Relaxed structures from a DFT study of B on O's site in HfZrO4 (P21)

They can include metastable forms and reference structures, such as a clean host or a free molecule. Learned potentials proposed many of the starting structures, and made any amorphous part.

A periodic cell (BHf32O127Zr32, charge -3), relaxed in r2SCAN:
192
Lattice="10.1016 -10.1551 -0.0009 -10.1016 -10.1551 0.0009 -10.097 0 -10.5312" pbc="T T T"
Hf -13.976 -15.221 -10.356
Hf -13.948 -10.165 -10.39
Hf -8.925 -10.123 -10.366
Hf -3.875 -10.142 -10.355
Hf -16.675 -8.012 -10.41
Hf -14.015 -5.116 -10.355
Hf -8.94 -15.155 -10.344
Hf -19.101 -10.164 -10.323
Hf -8.923 -5.05 -10.348
O -7.975 -1.936 -9.917
O -12.942 -11.968 -9.834
O -7.899 -11.896 -9.836
O -2.862 -11.948 -9.848
O -7.896 -6.864 -9.823
O -2.878 -6.884 -9.838
O -12.905 -6.85 -9.813
O -7.809 -16.706 -9.713
O -5.248 -13.949 -9.356
O -10.313 -13.904 -9.318
O -15.151 -8.878 -9.339
O -5.259 -8.869 -9.333
O -0.365 -8.866 -9.294
O -10.279 -8.849 -9.326
O -10.303 -3.794 -9.331
O -5.251 -3.804 -9.338
O -10.331 -16.445 -9.172
O -15.326 -11.438 -9.17
O -0.229 -11.424 -9.155
O -10.287 -11.378 -9.142
O -5.239 -11.412 -9.128
O -10.265 -6.321 -9.112
O -5.238 -6.336 -9.12
O -5.169 -16.484 -9.043
B -7.738 -19.353 -8.872
O -13.006 -14.531 -8.6
O -2.878 -14.498 -8.604
O -7.938 -14.374 -8.601
O -12.932 -9.46 -8.611
O -2.941 -9.472 -8.579
O -7.943 -9.424 -8.607
O -7.955 -4.381 -8.587
Zr -8.882 -17.737 -8.114
Zr -13.974 -12.676 -8.062
Zr -3.86 -12.681 -8.076
Zr -8.924 -12.627 -8.055
Zr -8.912 -7.583 -8.057
Zr -3.869 -7.604 -8.06
Zr -8.894 -2.481 -8.087
Zr -13.948 -7.601 -8.049
Zr -6.272 -15.226 -7.754
Zr -11.283 -15.211 -7.718
Zr -16.315 -10.13 -7.749
Zr -11.272 -10.128 -7.724
Zr -6.228 -10.124 -7.734
Zr -1.164 -10.099 -7.727
Zr -6.236 -5.055 -7.729
Zr -11.278 -5.04 -7.735
O -12.245 -11.984 -7.199
O -2.155 -11.974 -7.191
O -7.211 -11.93 -7.18
O -12.232 -6.889 -7.176
O -7.203 -6.898 -7.179
O -2.179 -6.902 -7.184
O -7.165 -1.876 -7.204
O -7.284 -16.889 -7.045
O -9.928 -13.926 -6.675
O -4.884 -13.949 -6.687
O -9.911 -8.855 -6.658
O -4.872 -8.867 -6.661
O -9.911 -3.774 -6.675
O -4.871 -3.813 -6.676
O -14.936 -8.853 -6.63
O 0.176 -8.837 -6.62
O -9.906 -11.398 -6.465
O -4.842 -11.403 -6.478
O 0.204 -11.386 -6.48
O -4.859 -6.337 -6.458
O -4.851 -16.485 -6.438
O -14.888 -11.457 -6.432
O -9.892 -6.319 -6.45
O 0.1 -6.273 -6.392
O -2.2 -14.473 -5.961
O -12.292 -9.4 -5.952
O -7.253 -9.39 -5.982
O -2.206 -9.394 -5.961
O -7.241 -4.342 -5.952
O -2.225 -4.311 -5.959
O -7.27 -14.416 -5.947
O 2.869 -9.398 -5.918
Hf -1.159 -12.67 -5.453
Hf -6.232 -17.748 -5.44
Hf -11.281 -12.677 -5.436
Hf -6.225 -12.672 -5.45
Hf -11.266 -7.593 -5.422
Hf -6.225 -7.6 -5.425
Hf -1.185 -7.587 -5.412
Hf -6.208 -2.532 -5.438
Hf -8.921 -15.223 -5.101
Hf -3.883 -15.219 -5.105
Hf -13.983 -10.135 -5.094
Hf -8.931 -10.126 -5.097
Hf -3.867 -10.142 -5.097
Hf 1.175 -10.112 -5.109
Hf -8.917 -5.057 -5.081
Hf -3.887 -5.075 -5.08
O -2.842 -17.013 -4.559
O -7.897 -11.92 -4.566
O -2.834 -11.945 -4.57
O 2.204 -11.947 -4.583
O -2.841 -1.781 -4.551
O -7.898 -6.856 -4.546
O -2.867 -6.858 -4.537
O 2.2 -6.862 -4.522
O -5.244 -13.951 -4.076
O -0.195 -13.942 -4.074
O -10.31 -8.869 -4.057
O -5.24 -8.878 -4.071
O -5.244 -3.802 -4.065
O -0.196 -3.795 -4.074
O -0.208 -8.862 -4.045
O 4.85 -8.862 -4.045
O -10.291 -11.404 -3.886
O -5.215 -11.432 -3.902
O -0.172 -11.405 -3.872
O 4.863 -11.404 -3.859
O -5.27 -6.351 -3.864
O -5.228 -16.486 -3.85
O -0.175 -16.485 -3.849
O -0.178 -6.333 -3.826
O -7.935 -9.406 -3.415
O -2.901 -19.585 -3.343
O -7.957 -14.532 -3.329
O -2.891 -14.516 -3.342
O 2.16 -14.523 -3.333
O -2.905 -9.463 -3.327
O 2.142 -9.436 -3.331
O -2.895 -4.357 -3.337
Zr -3.869 -17.748 -2.791
Zr -8.928 -12.677 -2.805
Zr -3.866 -12.679 -2.807
Zr 1.204 -12.672 -2.808
Zr -8.896 -7.598 -2.773
Zr 1.182 -7.589 -2.781
Zr -3.892 -2.528 -2.797
Zr -3.919 -7.597 -2.735
Zr -6.242 -15.208 -2.469
Zr -1.178 -15.209 -2.467
Zr -6.224 -10.159 -2.518
Zr -11.292 -10.14 -2.468
Zr -1.178 -10.128 -2.479
Zr 3.865 -10.115 -2.469
Zr -1.2 -5.076 -2.457
Zr -6.24 -5.128 -2.385
O -7.163 -12.077 -1.988
O -2.165 -17.036 -1.921
O -2.158 -11.972 -1.929
O 2.885 -11.936 -1.929
O -2.13 -6.937 -1.931
O 2.901 -6.902 -1.916
O -2.191 -1.823 -1.924
O -7.241 -6.933 -1.815
O -4.861 -13.96 -1.407
O 0.156 -13.922 -1.42
O -9.959 -8.855 -1.394
O -4.928 -8.907 -1.389
O 0.187 -8.872 -1.395
O 5.227 -8.86 -1.397
O -4.906 -3.775 -1.402
O 0.175 -3.818 -1.405
O -9.942 -11.452 -1.272
O -4.746 -6.284 -1.281
O -4.854 -16.485 -1.194
O 0.203 -16.462 -1.19
O -4.839 -11.43 -1.234
O 0.197 -11.398 -1.206
O 5.234 -11.393 -1.2
O 0.204 -6.335 -1.175
O -7.376 -9.591 -0.938
O -2.204 -14.48 -0.694
O 2.804 -14.398 -0.727
O -2.186 -9.403 -0.704
O 2.847 -9.383 -0.7
O 7.872 -9.402 -0.714
O 2.872 -4.376 -0.688
O -2.223 -4.341 -0.698
Hf -1.176 -17.735 -0.165
Hf -6.231 -12.689 -0.189
Hf -1.171 -12.669 -0.18
Hf 3.871 -12.667 -0.171
Hf -1.168 -7.598 -0.163
Hf 3.878 -7.591 -0.165
Hf -1.191 -2.546 -0.185

A periodic cell (BHf32O127Zr32, charge -1), relaxed in r2SCAN:
192
Lattice="10.1016 -10.1551 -0.0009 -10.1016 -10.1551 0.0009 -10.097 0 -10.5312" pbc="T T T"
Hf -13.978 -15.216 -10.369
Hf -8.948 -15.174 -10.394
Hf -8.919 -10.15 -10.372
Hf -3.858 -10.15 -10.364
Hf -13.98 -5.083 -10.354
Hf -19.118 -10.153 -10.313
Hf -13.992 -10.146 -10.35
Hf -8.925 -5.06 -10.349
O -7.89 -16.992 -9.862
O -2.927 -12.007 -9.893
O -2.857 -6.858 -9.852
O -7.916 -1.775 -9.86
O -7.901 -11.96 -9.842
O -12.949 -11.935 -9.834
O -12.957 -6.889 -9.85
O -7.895 -6.872 -9.839
O -10.288 -8.875 -9.362
O -0.267 -8.793 -9.382
O -5.26 -13.962 -9.334
O -10.294 -13.912 -9.345
O -0.384 -11.488 -9.296
O -15.369 -8.885 -9.318
O -5.243 -8.875 -9.333
O -10.284 -3.801 -9.335
O -5.234 -3.796 -9.34
O -10.312 -16.419 -9.19
O -15.342 -11.426 -9.156
O -5.235 -16.5 -9.126
O -10.273 -11.403 -9.131
O -5.251 -11.413 -9.134
O -10.281 -6.343 -9.138
O -5.227 -6.335 -9.132
O -12.987 -14.504 -8.622
O -7.956 -14.539 -8.614
O -2.888 -14.533 -8.616
O -7.941 -9.454 -8.613
O -2.874 -9.459 -8.638
O -12.989 -9.447 -8.619
O -7.928 -4.361 -8.624
Zr -8.884 -17.603 -8.134
Zr -13.99 -12.66 -8.069
Zr -8.915 -12.68 -8.069
Zr -3.856 -12.676 -8.086
Zr -13.971 -7.613 -8.056
Zr -8.91 -7.604 -8.079
Zr -3.854 -7.617 -8.089
Zr -8.9 -2.379 -8.068
B 1.539 -9.84 -7.921
Zr -1.079 -10.182 -7.815
Zr -11.246 -5.042 -7.75
Zr -11.304 -15.208 -7.745
Zr -6.219 -15.204 -7.732
Zr -16.412 -10.2 -7.688
Zr -11.285 -10.145 -7.742
Zr -6.223 -10.137 -7.739
Zr -6.249 -5.049 -7.74
O -7.189 -17.04 -7.175
O -12.247 -11.997 -7.204
O -7.201 -11.982 -7.197
O -2.17 -11.993 -7.208
O -12.245 -6.912 -7.208
O -7.194 -6.924 -7.208
O -2.154 -6.897 -7.204
O -7.053 -2.061 -7.227
O 0.616 -9.09 -6.91
O -9.912 -13.985 -6.684
O -4.862 -13.941 -6.67
O -9.911 -8.885 -6.691
O -4.839 -8.883 -6.676
O -9.883 -3.794 -6.67
O -4.82 -3.82 -6.659
O -14.926 -8.86 -6.643
O -4.833 -16.471 -6.478
O -14.925 -11.423 -6.456
O -9.895 -11.428 -6.475
O -4.849 -11.403 -6.467
O -4.837 -6.353 -6.466
O 0.184 -6.412 -6.458
O -9.893 -6.341 -6.48
O 0.124 -11.462 -6.426
O -7.252 -14.473 -5.972
O -2.189 -14.499 -5.981
O -12.285 -9.421 -5.972
O -7.239 -9.411 -5.967
O -2.103 -9.377 -6.016
O -2.186 -4.351 -5.963
O -7.192 -4.419 -5.924
O 3.043 -9.449 -5.782
Hf -11.277 -7.605 -5.457
Hf -6.181 -17.761 -5.427
Hf -11.277 -12.692 -5.443
Hf -6.215 -12.671 -5.443
Hf -1.188 -12.711 -5.437
Hf -6.214 -7.605 -5.446
Hf -1.235 -7.583 -5.41
Hf -6.177 -2.57 -5.437
Hf -8.919 -15.243 -5.104
Hf -3.871 -15.215 -5.105
Hf 1.282 -10.206 -5.136
Hf -13.984 -10.13 -5.105
Hf -8.924 -10.147 -5.11
Hf -3.833 -10.127 -5.132
Hf -8.92 -5.069 -5.114
Hf -3.883 -5.063 -5.106
O -2.845 -17.015 -4.581
O 2.218 -12.008 -4.604
O -7.889 -11.936 -4.568
O -2.838 -11.912 -4.571
O -7.898 -6.888 -4.577
O -2.849 -6.854 -4.562
O 2.228 -6.863 -4.567
O -2.846 -1.798 -4.578
O -0.117 -8.872 -4.208
O -0.19 -13.953 -4.068
O -5.246 -13.935 -4.071
O -10.282 -8.872 -4.091
O -5.221 -8.873 -4.082
O -5.235 -3.811 -4.05
O -0.184 -3.803 -4.083
O 4.893 -8.846 -4.021
O -5.213 -16.472 -3.866
O -0.182 -16.488 -3.884
O -10.283 -11.417 -3.89
O -5.217 -11.387 -3.87
O -0.143 -11.417 -3.85
O 4.878 -11.409 -3.867
O -5.223 -6.341 -3.862
O -0.179 -6.345 -3.863
O -2.874 -19.58 -3.364
O -7.946 -14.524 -3.357
O -2.883 -14.485 -3.366
O -2.847 -9.401 -3.394
O -2.882 -4.362 -3.354
O 2.152 -14.539 -3.336
O 2.153 -9.48 -3.316
O -7.946 -9.45 -3.335
Zr -3.865 -17.751 -2.797
Zr -8.926 -12.674 -2.809
Zr -3.878 -12.663 -2.804
Zr 1.198 -12.681 -2.802
Zr -8.921 -7.594 -2.813
Zr -3.887 -7.609 -2.786
Zr 1.201 -7.619 -2.828
Zr -3.868 -2.524 -2.805
Zr -6.24 -15.211 -2.471
Zr -1.179 -15.198 -2.493
Zr -6.256 -10.153 -2.462
Zr -1.168 -10.151 -2.503
Zr -11.277 -10.134 -2.488
Zr 3.887 -10.131 -2.465
Zr -6.237 -5.076 -2.462
Zr -1.178 -5.076 -2.477
O -2.16 -17.017 -1.954
O -7.197 -11.992 -1.94
O -2.159 -11.965 -1.94
O 2.899 -11.979 -1.933
O -7.199 -6.929 -1.934
O -2.16 -6.917 -1.948
O 2.902 -6.911 -1.937
O -2.167 -1.819 -1.948
O 0.164 -8.882 -1.453
O -4.871 -13.946 -1.412
O 0.177 -13.935 -1.412
O -9.95 -8.852 -1.434
O -4.897 -8.887 -1.409
O 5.238 -8.866 -1.392
O -4.868 -3.804 -1.403
O 0.176 -3.805 -1.42
O -4.859 -16.481 -1.204
O 0.212 -16.466 -1.233
O -9.908 -11.414 -1.25
O -4.856 -11.413 -1.207
O 0.195 -11.41 -1.199
O 5.238 -11.408 -1.215
O -4.859 -6.349 -1.197
O 0.199 -6.346 -1.206
O -2.203 -14.47 -0.714
O 2.846 -14.474 -0.714
O -2.219 -9.415 -0.726
O 2.851 -9.402 -0.699
O 7.883 -9.392 -0.739
O -2.209 -4.379 -0.716
O 2.846 -4.328 -0.713
O -7.29 -9.426 -0.611
Hf -1.186 -17.728 -0.214
Hf -6.231 -12.681 -0.167
Hf -1.184 -12.664 -0.176
Hf 3.888 -12.681 -0.178
Hf -6.23 -7.63 -0.158
Hf -1.182 -7.615 -0.192
Hf 3.882 -7.602 -0.171
Hf -1.2 -2.56 -0.215

A periodic cell (BHf32O127Zr32, charge +1), relaxed in r2SCAN:
192
Lattice="10.1016 -10.1551 -0.0009 -10.1016 -10.1551 0.0009 -10.097 0 -10.5312" pbc="T T T"
Hf -13.977 -15.237 -10.369
Hf -8.952 -15.178 -10.391
Hf -19.092 -10.169 -10.405
Hf -13.963 -10.156 -10.363
Hf -8.92 -10.149 -10.358
Hf -3.872 -10.145 -10.366
Hf -13.968 -5.084 -10.345
Hf -8.924 -5.058 -10.345
O -7.889 -16.973 -9.831
O -7.89 -11.953 -9.827
O -12.919 -11.941 -9.819
O -2.856 -11.948 -9.836
O -12.955 -6.887 -9.828
O -7.895 -6.861 -9.831
O -2.867 -6.893 -9.846
O -7.807 -1.642 -9.76
O -10.177 -18.992 -9.337
O -5.249 -13.958 -9.327
O -10.292 -13.917 -9.326
O -15.365 -8.922 -9.346
O -10.293 -8.87 -9.343
O -5.234 -8.875 -9.333
O -10.275 -3.774 -9.319
O -5.232 -3.813 -9.333
O -10.365 -16.428 -9.202
O -15.268 -11.47 -9.169
O -0.215 -11.417 -9.175
O -5.232 -16.511 -9.106
O -10.263 -11.4 -9.113
O -5.229 -11.412 -9.13
O -10.279 -6.33 -9.131
O -5.238 -6.335 -9.127
O -12.992 -14.533 -8.612
O -7.965 -14.542 -8.604
O -2.882 -14.513 -8.61
O -13.001 -9.457 -8.607
O -7.933 -9.44 -8.612
O -2.863 -9.436 -8.617
O -7.93 -4.336 -8.62
Zr -8.9 -17.502 -8.091
Zr -13.945 -12.703 -8.056
Zr -8.912 -12.675 -8.054
Zr -3.872 -12.678 -8.071
Zr -8.911 -7.604 -8.066
Zr -3.872 -7.588 -8.073
Zr -13.978 -7.639 -8.045
Zr -8.892 -2.439 -8.019
Zr -16.362 -10.311 -7.833
Zr -1.197 -10.189 -7.765
Zr -11.303 -15.194 -7.726
Zr -6.22 -15.184 -7.726
Zr -11.28 -10.143 -7.735
Zr -6.224 -10.136 -7.729
Zr -11.262 -5.058 -7.74
Zr -6.245 -5.041 -7.729
B 1.759 -9.517 -7.399
O -12.239 -11.997 -7.188
O -7.195 -11.977 -7.188
O -2.169 -11.982 -7.196
O -12.264 -6.907 -7.196
O -7.199 -6.91 -7.196
O -2.145 -6.913 -7.19
O -7.06 -2.074 -7.213
O -7.208 -16.955 -7.139
O 0.458 -9.043 -6.828
O -9.912 -13.967 -6.666
O -4.855 -13.945 -6.657
O -15.062 -8.894 -6.68
O -9.923 -8.885 -6.675
O -4.839 -8.881 -6.668
O -9.894 -3.812 -6.66
O -4.827 -3.818 -6.64
O -4.838 -16.488 -6.46
O -14.95 -11.415 -6.486
O -9.9 -11.418 -6.451
O -4.843 -11.405 -6.46
O -9.903 -6.348 -6.47
O -4.839 -6.346 -6.462
O -9.934 -16.517 -6.444
O 0.125 -11.479 -6.4
O 2.701 -9.424 -6.128
O -7.248 -14.453 -5.959
O -2.198 -14.501 -5.973
O -12.332 -9.395 -5.98
O -7.243 -9.408 -5.962
O -2.113 -9.39 -5.984
O -2.195 -4.339 -5.958
O -7.208 -4.41 -5.916
Hf -6.196 -17.726 -5.453
Hf -11.271 -12.69 -5.423
Hf -6.215 -12.668 -5.431
Hf -1.198 -12.743 -5.416
Hf -11.281 -7.608 -5.449
Hf -6.217 -7.604 -5.438
Hf -1.232 -7.571 -5.394
Hf -6.192 -2.576 -5.419
Hf -8.912 -15.224 -5.094
Hf -3.876 -15.216 -5.091
Hf -14.002 -10.145 -5.117
Hf -8.924 -10.145 -5.092
Hf -3.856 -10.132 -5.103
Hf -8.924 -5.085 -5.097
Hf -3.887 -5.062 -5.091
Hf 1.13 -10.252 -4.998
O -2.851 -17.018 -4.561
O 2.208 -11.988 -4.569
O -7.888 -11.936 -4.552
O -2.842 -11.925 -4.561
O -7.902 -6.894 -4.563
O -2.847 -6.856 -4.554
O 2.208 -6.874 -4.569
O -2.849 -1.784 -4.572
O -0.189 -13.966 -4.052
O -5.245 -13.941 -4.058
O -10.303 -8.882 -4.079
O -5.234 -8.872 -4.07
O -0.188 -8.882 -4.112
O 4.821 -8.879 -4.093
O -0.183 -3.803 -4.068
O -5.235 -3.811 -4.038
O -5.24 -16.489 -3.878
O -0.188 -16.501 -3.871
O -10.279 -11.42 -3.856
O -5.222 -11.392 -3.857
O 4.872 -11.419 -3.87
O -5.224 -6.341 -3.853
O -0.179 -6.341 -3.854
O -0.169 -11.44 -3.805
O -2.915 -19.591 -3.35
O -2.885 -14.503 -3.354
O 2.178 -9.453 -3.381
O -2.875 -9.418 -3.362
O -7.943 -14.522 -3.345
O 2.156 -14.545 -3.326
O -7.947 -9.448 -3.318
O -2.88 -4.357 -3.344
Zr -3.869 -17.753 -2.806
Zr -8.914 -12.684 -2.804
Zr -3.871 -12.67 -2.794
Zr 1.204 -12.718 -2.764
Zr -8.917 -7.597 -2.802
Zr -3.884 -7.604 -2.774
Zr 1.192 -7.6 -2.806
Zr -3.86 -2.528 -2.795
Zr -6.236 -15.214 -2.463
Zr -1.189 -15.228 -2.473
Zr -11.308 -10.14 -2.491
Zr -6.242 -10.144 -2.46
Zr 3.884 -10.141 -2.463
Zr -6.228 -5.074 -2.451
Zr -1.179 -5.062 -2.461
Zr -1.194 -10.141 -2.45
O -2.164 -17.06 -1.922
O -7.22 -11.965 -1.897
O -2.168 -11.964 -1.914
O 2.902 -11.973 -1.924
O -7.201 -6.918 -1.913
O -2.162 -6.903 -1.926
O 2.892 -6.9 -1.926
O -2.151 -1.83 -1.927
O -4.87 -13.953 -1.405
O 0.171 -13.961 -1.399
O -9.942 -8.881 -1.429
O -4.892 -8.882 -1.404
O 0.182 -8.881 -1.425
O 5.238 -8.874 -1.41
O -4.863 -3.802 -1.391
O 0.178 -3.791 -1.402
O -4.864 -16.49 -1.208
O 0.207 -16.495 -1.216
O -9.902 -11.413 -1.2
O -4.857 -11.416 -1.203
O 0.198 -11.422 -1.18
O 5.253 -11.41 -1.204
O -4.856 -6.342 -1.185
O 0.2 -6.333 -1.199
O -2.204 -14.486 -0.704
O 2.837 -14.461 -0.708
O -2.205 -9.399 -0.707
O 2.848 -9.404 -0.713
O 7.913 -9.42 -0.694
O -2.199 -4.345 -0.691
O 2.837 -4.303 -0.707
O -7.287 -9.389 -0.602
Hf -1.17 -17.761 -0.175
Hf -6.211 -12.693 -0.167
Hf -1.175 -12.679 -0.163
Hf 3.886 -12.682 -0.17
Hf -1.172 -7.598 -0.172
Hf 3.873 -7.607 -0.167
Hf -1.187 -2.547 -0.166
Hf -6.223 -7.608 -0.146

A periodic cell (BHf32O127Zr32, charge +3), relaxed in r2SCAN:
192
Lattice="10.1016 -10.1551 -0.0009 -10.1016 -10.1551 0.0009 -10.097 0 -10.5312" pbc="T T T"
Hf -13.965 -15.226 -10.37
Hf -9.001 -15.104 -10.418
Hf -19.18 -10.279 -10.405
Hf -13.955 -10.201 -10.367
Hf -8.934 -10.151 -10.365
Hf -3.876 -10.146 -10.37
Hf -8.923 -5.081 -10.372
Hf -13.95 -5.007 -10.35
O -12.983 -6.889 -9.851
O -7.927 -11.984 -9.849
O -2.867 -11.971 -9.84
O -12.955 -11.929 -9.843
O -7.89 -6.872 -9.828
O -2.775 -6.843 -9.818
O -7.927 -1.81 -9.815
O -7.685 -17.699 -9.686
B -17.264 -8.944 -9.551
O -10.325 -13.935 -9.346
O -5.242 -13.93 -9.324
O -15.731 -8.887 -9.279
O -10.328 -8.884 -9.328
O -5.234 -8.869 -9.334
O -0.106 -8.912 -9.283
O -10.297 -3.812 -9.333
O -5.24 -3.805 -9.34
O -5.231 -16.465 -9.209
O -10.108 -16.492 -9.146
O -15.322 -11.424 -9.113
O -10.292 -11.411 -9.129
O -5.241 -11.4 -9.133
O -0.207 -11.442 -9.137
O -10.291 -6.348 -9.134
O -5.204 -6.342 -9.144
O -7.957 -14.584 -8.659
O -12.982 -14.513 -8.621
O -2.881 -14.517 -8.614
O -7.953 -9.45 -8.615
O -13.131 -9.423 -8.615
O -2.88 -9.443 -8.619
O -7.941 -4.373 -8.609
Zr -13.963 -12.712 -8.061
Zr -8.922 -12.674 -8.065
Zr -3.882 -12.663 -8.06
Zr -8.922 -7.611 -8.067
Zr -3.854 -7.604 -8.072
Zr -8.925 -2.557 -8.056
Zr -8.92 -17.759 -7.953
Zr -13.95 -7.556 -8.038
Zr -11.28 -15.232 -7.748
Zr -6.239 -15.187 -7.735
Zr -1.209 -10.159 -7.715
Zr -11.309 -10.13 -7.738
Zr -6.235 -10.131 -7.736
Zr -11.268 -5.062 -7.733
Zr -6.232 -5.082 -7.747
Zr -16.274 -10.215 -7.616
O -7.206 -17.005 -7.173
O -12.272 -11.961 -7.201
O -7.211 -11.985 -7.204
O -2.164 -11.983 -7.187
O -12.271 -6.906 -7.196
O -7.208 -6.912 -7.183
O -2.113 -6.919 -7.212
O -7.223 -1.822 -7.17
O -9.919 -13.964 -6.695
O -4.864 -13.947 -6.67
O -9.931 -8.885 -6.675
O -4.864 -8.874 -6.67
O 0.185 -8.9 -6.668
O -9.918 -3.813 -6.661
O -4.879 -3.804 -6.674
O -14.956 -8.876 -6.644
O -9.896 -16.501 -6.463
O -4.852 -16.481 -6.493
O -9.914 -11.406 -6.477
O -4.866 -11.409 -6.464
O 0.191 -11.428 -6.471
O -9.913 -6.347 -6.46
O -4.833 -6.341 -6.488
O -14.958 -11.433 -6.438
O 2.776 -9.356 -6.086
O -7.256 -14.461 -5.994
O -2.197 -14.491 -5.973
O -12.304 -9.403 -5.976
O -2.2 -9.406 -5.964
O -7.252 -4.346 -5.964
O -2.199 -4.329 -6.002
O -7.253 -9.409 -5.948
Hf -11.276 -12.688 -5.452
Hf -6.212 -17.743 -5.434
Hf -6.225 -12.685 -5.446
Hf -1.181 -12.696 -5.434
Hf -11.267 -7.616 -5.429
Hf -6.214 -7.604 -5.442
Hf -1.162 -7.613 -5.433
Hf -6.242 -2.561 -5.418
Hf -8.914 -15.225 -5.102
Hf -3.874 -15.217 -5.104
Hf -8.927 -10.157 -5.097
Hf -3.877 -10.152 -5.106
Hf 1.155 -10.155 -5.09
Hf -13.968 -10.141 -5.075
Hf -8.933 -5.079 -5.093
Hf -3.875 -5.057 -5.121
O -2.842 -17.02 -4.567
O -2.862 -11.955 -4.571
O -7.893 -11.937 -4.566
O 2.201 -11.933 -4.568
O -2.837 -6.858 -4.592
O 2.212 -6.866 -4.568
O -2.838 -1.782 -4.571
O -7.892 -6.878 -4.536
O -0.198 -13.957 -4.059
O -5.242 -13.944 -4.073
O -10.274 -8.872 -4.06
O -5.241 -8.877 -4.059
O -0.197 -8.879 -4.067
O 4.843 -8.874 -4.069
O -5.239 -3.795 -4.072
O -0.187 -3.802 -4.092
O -5.227 -16.486 -3.881
O -0.174 -16.5 -3.853
O -10.281 -11.42 -3.87
O -0.191 -11.411 -3.873
O 4.871 -11.417 -3.861
O -5.236 -6.331 -3.899
O -0.167 -6.342 -3.876
O -5.24 -11.404 -3.849
O -7.931 -14.511 -3.364
O 2.16 -14.502 -3.35
O 2.167 -9.446 -3.376
O -2.888 -4.368 -3.361
O -2.892 -19.586 -3.344
O -2.893 -14.528 -3.346
O -7.929 -9.45 -3.265
O -2.9 -9.443 -3.347
Zr -3.816 -7.584 -2.87
Zr -3.865 -17.745 -2.799
Zr -8.919 -12.699 -2.819
Zr -3.863 -12.69 -2.804
Zr 1.184 -12.66 -2.818
Zr -8.913 -7.602 -2.802
Zr 1.196 -7.606 -2.799
Zr -3.864 -2.517 -2.805
Zr -6.23 -15.217 -2.471
Zr -1.198 -15.23 -2.478
Zr -11.302 -10.151 -2.49
Zr -6.208 -10.176 -2.491
Zr -1.18 -10.132 -2.47
Zr 3.872 -10.139 -2.465
Zr -1.17 -5.079 -2.498
Zr -6.214 -5.004 -2.522
O -2.113 -6.947 -1.956
O -2.121 -17.078 -1.913
O -2.165 -11.974 -1.929
O 2.894 -12.002 -1.926
O -7.238 -11.94 -1.9
O -7.171 -6.891 -1.885
O 2.905 -6.9 -1.928
O -2.178 -1.819 -1.924
O -4.873 -13.945 -1.405
O 0.19 -13.947 -1.397
O -9.901 -8.912 -1.397
O 0.181 -8.881 -1.4
O 5.246 -8.872 -1.407
O -4.885 -8.83 -1.358
O -4.885 -3.756 -1.404
O 0.178 -3.817 -1.424
O -4.705 -6.228 -1.33
O -4.835 -16.488 -1.212
O 0.254 -16.507 -1.178
O -9.955 -11.465 -1.23
O -4.872 -11.405 -1.203
O 0.191 -11.414 -1.215
O 5.237 -11.398 -1.199
O 0.206 -6.345 -1.205
O 2.877 -14.568 -0.688
O -2.192 -14.475 -0.716
O -2.21 -9.437 -0.691
O 2.845 -9.412 -0.707
O 7.938 -9.423 -0.682
O -2.193 -4.347 -0.723
O 2.843 -4.32 -0.712
O -7.25 -9.466 -0.428
Hf -5.992 -7.417 -0.344
Hf -1.143 -17.79 -0.162
Hf -6.241 -12.697 -0.162
Hf -1.185 -12.655 -0.186
Hf 3.879 -12.676 -0.17
Hf -1.172 -7.609 -0.18
Hf 3.882 -7.611 -0.177
Hf -1.217 -2.581 -0.182
